Relaxed structures from a DFT study of Sc in place of Ga paired with Sc in place of Ga at the 180° domain wall on (10-10) in wurtzite GaN

They can include metastable forms and reference structures, such as a clean host or a free molecule. Learned potentials proposed many of the starting structures, and made any amorphous part.

The defect with the wall at one place (Ga106N108Sc2), relaxed in r2SCAN+rVV10:
216
Lattice="10.3488 0 0 0 9.5308 0 0.0003 1.5883 24.8542" pbc="T T T"
N 2.86 2.293 0.968
Ga 4.838 2.294 0.977
N 8.033 2.292 0.962
Ga 10.012 2.293 0.972
N 2.86 5.473 0.968
Ga 4.838 5.473 0.977
N 8.033 5.474 0.962
Ga 10.012 5.473 0.972
N 2.86 8.648 0.97
Ga 4.838 8.648 0.978
N 8.034 8.648 0.965
Ga 10.013 8.648 0.975
Ga 2.232 0.706 1.845
Ga 7.406 0.705 1.84
N 0.293 3.883 1.848
Ga 2.232 3.883 1.841
Ga 7.404 3.883 1.831
Ga 2.232 7.06 1.846
Ga 7.406 7.061 1.841
N 0.292 0.706 1.856
N 5.466 0.706 1.861
N 5.465 3.883 1.857
N 0.292 7.06 1.857
N 5.466 7.06 1.862
N 2.868 0.706 3.688
Ga 4.812 0.706 3.696
N 8.043 0.706 3.682
Ga 9.988 0.707 3.69
N 2.868 3.883 3.682
Ga 4.811 3.883 3.691
N 8.043 3.883 3.666
Ga 9.987 3.883 3.679
N 2.868 7.06 3.688
Ga 4.812 7.06 3.696
N 8.043 7.06 3.682
Ga 9.988 7.059 3.69
N 0.283 2.3 4.588
Ga 2.232 2.297 4.596
N 5.454 2.296 4.601
Ga 7.403 2.301 4.58
N 0.283 5.466 4.588
Ga 2.232 5.469 4.596
N 5.455 5.47 4.601
Ga 7.403 5.465 4.58
N 0.281 8.648 4.595
Ga 2.231 8.648 4.6
N 5.456 8.649 4.605
Ga 7.406 8.649 4.594
N 2.87 2.3 6.432
Ga 4.817 2.299 6.436
N 8.041 2.31 6.406
Ga 9.988 2.305 6.417
N 2.87 5.466 6.432
Ga 4.817 5.467 6.436
N 8.041 5.456 6.406
Ga 9.988 5.461 6.417
N 2.87 8.648 6.437
Ga 4.818 8.649 6.44
N 8.04 8.649 6.432
Ga 9.991 8.649 6.428
N 0.286 0.72 7.312
Ga 2.228 0.712 7.339
Ga 7.404 0.729 7.319
Ga 7.406 3.883 7.345
N 0.286 7.046 7.312
Ga 7.404 7.037 7.319
Ga 2.229 7.054 7.339
N 5.452 0.709 7.355
N 0.279 3.883 7.353
Ga 2.229 3.883 7.354
N 5.456 3.883 7.359
N 5.452 7.057 7.355
Ga 10.009 0.74 9.141
N 8.073 0.798 9.124
N 8.074 6.968 9.124
Ga 10.01 7.026 9.141
N 2.85 0.721 9.18
Ga 4.793 0.718 9.189
N 2.867 3.883 9.191
Ga 4.816 3.883 9.195
N 8.043 3.883 9.183
Ga 9.991 3.883 9.191
N 2.85 7.045 9.18
Ga 4.793 7.048 9.189
N 0.277 8.648 9.99
N 0.281 2.3 10.119
Ga 2.223 2.301 10.11
N 5.452 2.295 10.116
Ga 7.4 2.314 10.095
N 0.281 5.466 10.119
Ga 2.224 5.465 10.11
N 5.452 5.471 10.115
Ga 7.4 5.452 10.095
Ga 2.228 8.648 10.072
N 5.346 8.649 10.12
Sc 7.412 8.648 10.096
N 2.885 2.304 11.943
N 8.041 2.292 11.943
N 2.886 5.462 11.943
N 8.041 5.474 11.943
Ga 4.822 2.3 11.963
Ga 9.986 2.317 11.966
Ga 9.986 5.449 11.966
Ga 4.822 5.466 11.963
N 2.809 8.649 11.956
Ga 4.774 8.649 11.978
Sc 10.075 8.648 11.992
N 8.025 8.648 12.055
Ga 2.245 3.883 12.838
Ga 7.424 3.883 12.838
N 0.267 3.883 12.852
N 5.449 3.883 12.851
N 0.307 6.947 12.922
Ga 2.268 7.027 12.868
Ga 7.406 7.045 12.871
N 5.416 7.059 12.86
N 5.416 10.238 12.861
N 0.307 10.349 12.922
Ga 2.268 10.27 12.868
Ga 7.405 10.252 12.871
Ga 0.337 3.883 14.796
N 2.317 3.883 14.783
Ga 5.519 3.883 14.794
N 7.499 3.883 14.782
Ga 0.364 7.033 14.838
N 7.48 7.05 14.805
N 2.344 7.06 14.81
Ga 5.501 7.057 14.806
N 2.344 10.237 14.81
Ga 5.501 10.24 14.806
N 7.48 10.247 14.805
Ga 0.364 10.263 14.838
Ga 2.952 2.304 15.678
N 4.889 2.303 15.689
Ga 8.121 2.3 15.676
N 10.06 2.309 15.709
Ga 2.952 5.462 15.678
N 4.889 5.463 15.689
Ga 8.121 5.466 15.676
N 10.06 5.457 15.709
Ga 2.959 8.648 15.685
N 4.894 8.649 15.692
Ga 8.122 8.648 15.661
N 10.068 8.648 15.679
Ga 0.366 2.302 17.536
N 2.312 2.298 17.518
Ga 5.541 2.297 17.524
N 7.485 2.298 17.517
Ga 0.366 5.464 17.536
N 2.312 5.468 17.518
Ga 5.541 5.469 17.524
N 7.485 5.468 17.517
Ga 0.364 8.648 17.523
N 2.309 8.648 17.52
Ga 5.547 8.648 17.524
N 7.491 8.648 17.509
Ga 2.95 3.883 18.432
N 4.898 3.883 18.432
Ga 8.122 3.883 18.431
N 10.07 3.883 18.445
Ga 2.949 7.059 18.426
N 4.898 7.06 18.427
Ga 8.124 7.06 18.423
N 10.072 7.06 18.43
Ga 2.949 10.238 18.426
N 4.898 10.237 18.427
Ga 8.124 10.237 18.422
N 10.073 10.237 18.43
Ga 0.362 3.883 20.274
N 2.31 3.883 20.265
Ga 5.535 3.883 20.267
N 7.483 3.883 20.264
Ga 0.361 7.061 20.265
N 2.31 7.059 20.261
Ga 5.535 7.06 20.263
N 7.484 7.06 20.258
Ga 0.361 10.236 20.264
N 2.31 10.237 20.261
Ga 5.535 10.237 20.263
N 7.484 10.237 20.257
Ga 2.954 2.294 21.168
N 4.898 2.293 21.175
Ga 8.127 2.293 21.165
N 10.072 2.292 21.176
Ga 2.953 5.472 21.168
N 4.898 5.472 21.175
Ga 8.127 5.473 21.165
N 10.072 5.474 21.177
Ga 2.953 8.649 21.165
N 4.898 8.649 21.173
Ga 8.127 8.649 21.163
N 10.072 8.649 21.173
Ga 0.361 2.293 23.016
N 2.3 2.294 23.002
Ga 5.535 2.294 23.016
N 7.474 2.293 22.998
Ga 0.361 5.472 23.016
N 2.301 5.472 23.002
Ga 5.535 5.472 23.016
N 7.474 5.472 22.999
Ga 0.361 8.649 23.014
N 2.3 8.649 23
Ga 5.535 8.649 23.015
N 7.474 8.649 22.997
Ga 2.928 3.882 23.883
N 4.907 3.883 23.891
Ga 8.102 3.882 23.878
N 10.081 3.882 23.887
Ga 2.928 7.061 23.883
N 4.907 7.061 23.891
Ga 8.102 7.061 23.878
N 10.081 7.061 23.888
Ga 2.928 10.236 23.884
N 4.907 10.236 23.892
Ga 8.102 10.236 23.88
N 10.081 10.236 23.891

The defect with the wall at one place (Ga106N108Sc2), relaxed in r2SCAN+rVV10:
216
Lattice="10.3488 0 0 0 9.5308 0 0.0003 1.5883 24.8542" pbc="T T T"
N 2.86 2.293 0.967
Ga 4.838 2.293 0.976
N 8.033 2.292 0.962
Ga 10.012 2.293 0.972
N 2.86 5.473 0.968
Ga 4.838 5.473 0.977
N 8.033 5.474 0.963
Ga 10.012 5.473 0.973
N 2.86 8.648 0.969
Ga 4.838 8.648 0.978
N 8.034 8.648 0.966
Ga 10.013 8.648 0.976
Ga 2.232 0.706 1.845
Ga 7.406 0.705 1.841
N 0.293 3.883 1.848
Ga 2.232 3.883 1.84
Ga 7.405 3.883 1.831
Ga 2.232 7.06 1.845
Ga 7.406 7.061 1.841
N 0.292 0.706 1.857
N 5.466 0.706 1.861
N 5.466 3.883 1.857
N 0.292 7.06 1.857
N 5.466 7.06 1.861
N 2.869 0.706 3.688
Ga 4.813 0.706 3.696
N 8.043 0.706 3.682
Ga 9.989 0.707 3.691
N 2.869 3.883 3.682
Ga 4.812 3.883 3.691
N 8.044 3.883 3.667
Ga 9.988 3.883 3.679
N 2.869 7.06 3.688
Ga 4.813 7.06 3.696
N 8.043 7.06 3.683
Ga 9.989 7.059 3.691
N 0.284 2.3 4.588
Ga 2.233 2.297 4.596
N 5.456 2.296 4.6
Ga 7.405 2.301 4.581
N 0.284 5.466 4.588
Ga 2.233 5.469 4.596
N 5.456 5.47 4.6
Ga 7.405 5.465 4.581
N 0.283 8.649 4.595
Ga 2.232 8.649 4.6
N 5.458 8.649 4.605
Ga 7.407 8.648 4.595
N 2.872 2.3 6.431
Ga 4.818 2.299 6.435
N 8.043 2.31 6.407
Ga 9.99 2.305 6.417
N 2.872 5.466 6.431
Ga 4.818 5.467 6.435
N 8.043 5.456 6.407
Ga 9.99 5.461 6.417
N 2.872 8.648 6.436
Ga 4.819 8.649 6.439
N 8.041 8.649 6.433
Ga 9.992 8.648 6.428
N 0.288 0.72 7.313
Ga 2.23 0.712 7.339
Ga 7.407 0.73 7.321
Ga 7.408 3.883 7.348
N 0.288 7.046 7.313
Ga 7.407 7.037 7.321
Ga 2.23 7.054 7.339
N 5.454 0.709 7.354
N 0.28 3.883 7.354
Ga 2.231 3.883 7.354
N 5.458 3.883 7.358
N 5.454 7.057 7.354
Ga 10.01 0.741 9.141
N 8.076 0.799 9.126
N 8.076 6.967 9.126
Ga 10.01 7.025 9.141
N 2.851 0.722 9.18
Ga 4.794 0.719 9.186
N 2.869 3.883 9.19
Ga 4.818 3.883 9.193
N 8.045 3.883 9.186
Ga 9.992 3.883 9.191
N 2.851 7.044 9.18
Ga 4.794 7.047 9.186
N 0.28 8.648 9.99
N 0.284 2.3 10.121
Ga 2.229 2.302 10.115
N 5.455 2.295 10.114
Ga 7.407 2.314 10.104
N 0.284 5.466 10.121
Ga 2.229 5.464 10.115
N 5.455 5.471 10.114
Ga 7.407 5.452 10.104
Ga 2.234 8.648 10.077
N 5.347 8.648 10.118
Sc 7.416 8.648 10.101
N 2.88 2.305 11.946
N 2.88 5.461 11.947
Ga 4.824 2.3 11.954
N 8.035 2.292 11.952
Ga 9.99 2.316 11.963
Ga 4.824 5.466 11.954
N 8.035 5.474 11.952
Ga 9.99 5.45 11.963
N 2.8 8.649 11.959
Ga 4.776 8.648 11.967
Sc 10.081 8.648 11.984
N 8.022 8.649 12.057
N 0.279 3.883 12.882
Ga 2.224 3.883 12.866
N 5.458 3.883 12.878
Ga 7.401 3.883 12.869
Ga 2.244 7.023 12.892
Ga 7.383 7.048 12.902
N 5.432 7.058 12.881
N 5.432 10.239 12.881
Ga 7.383 10.249 12.902
Ga 2.244 10.274 12.892
N 0.32 6.948 12.952
N 0.32 10.348 12.952
N 2.874 3.883 14.705
Ga 4.816 3.883 14.722
N 8.054 3.883 14.706
Ga 9.997 3.883 14.729
N 8.05 7.046 14.732
N 2.885 7.056 14.725
Ga 4.821 7.057 14.735
N 2.885 10.241 14.725
Ga 4.821 10.24 14.735
N 8.05 10.25 14.732
Ga 9.992 7.034 14.76
Ga 9.992 10.263 14.76
N 0.27 2.311 15.637
Ga 2.247 2.299 15.605
N 5.446 2.3 15.608
Ga 7.423 2.305 15.607
N 0.27 5.455 15.637
Ga 2.247 5.467 15.605
N 5.446 5.466 15.608
Ga 7.423 5.461 15.607
N 0.266 8.648 15.606
Ga 2.248 8.648 15.596
N 5.452 8.648 15.604
Ga 7.431 8.648 15.6
N 2.323 2.296 17.546
N 7.492 2.298 17.545
N 2.323 5.47 17.546
N 7.492 5.468 17.546
N 2.319 8.648 17.538
Ga 5.517 8.648 17.547
N 7.496 8.648 17.54
Ga 0.344 2.301 17.568
Ga 5.512 2.296 17.551
Ga 0.344 5.465 17.568
Ga 5.512 5.47 17.551
Ga 0.341 8.648 17.551
Ga 2.95 3.883 18.423
N 4.888 3.883 18.436
Ga 8.121 3.883 18.424
Ga 2.949 7.061 18.416
N 4.888 7.061 18.43
Ga 8.122 7.059 18.416
N 10.062 7.06 18.435
Ga 2.949 10.236 18.416
N 4.888 10.236 18.43
Ga 8.123 10.238 18.415
N 10.062 10.236 18.435
N 10.06 3.883 18.451
Ga 0.364 3.883 20.281
N 2.31 3.883 20.264
Ga 5.538 3.883 20.273
N 7.483 3.883 20.265
Ga 0.364 7.061 20.272
N 2.31 7.06 20.259
Ga 5.538 7.06 20.268
N 7.484 7.06 20.258
Ga 0.364 10.236 20.271
N 2.31 10.236 20.258
Ga 5.538 10.237 20.268
N 7.484 10.237 20.257
Ga 2.951 2.293 21.164
N 4.897 2.293 21.174
Ga 8.125 2.293 21.164
N 10.071 2.292 21.177
Ga 2.951 5.473 21.165
N 4.897 5.473 21.174
Ga 8.125 5.473 21.164
N 10.071 5.474 21.177
Ga 2.951 8.649 21.163
N 4.897 8.649 21.172
Ga 8.125 8.649 21.161
N 10.071 8.649 21.174
Ga 0.361 2.293 23.018
N 2.3 2.293 23.001
Ga 5.535 2.293 23.016
N 7.474 2.293 22.999
Ga 0.361 5.473 23.018
N 2.301 5.472 23.001
Ga 5.535 5.472 23.017
N 7.474 5.472 23
Ga 0.361 8.649 23.016
N 2.3 8.649 22.999
Ga 5.535 8.649 23.015
N 7.474 8.649 22.997
Ga 2.928 3.882 23.881
N 4.907 3.883 23.89
Ga 8.102 3.882 23.878
N 10.081 3.882 23.888
Ga 2.928 7.061 23.882
N 4.907 7.061 23.891
Ga 8.102 7.061 23.878
N 10.081 7.061 23.889
Ga 2.928 10.236 23.883
N 4.907 10.236 23.892
Ga 8.102 10.236 23.881
N 10.081 10.236 23.891
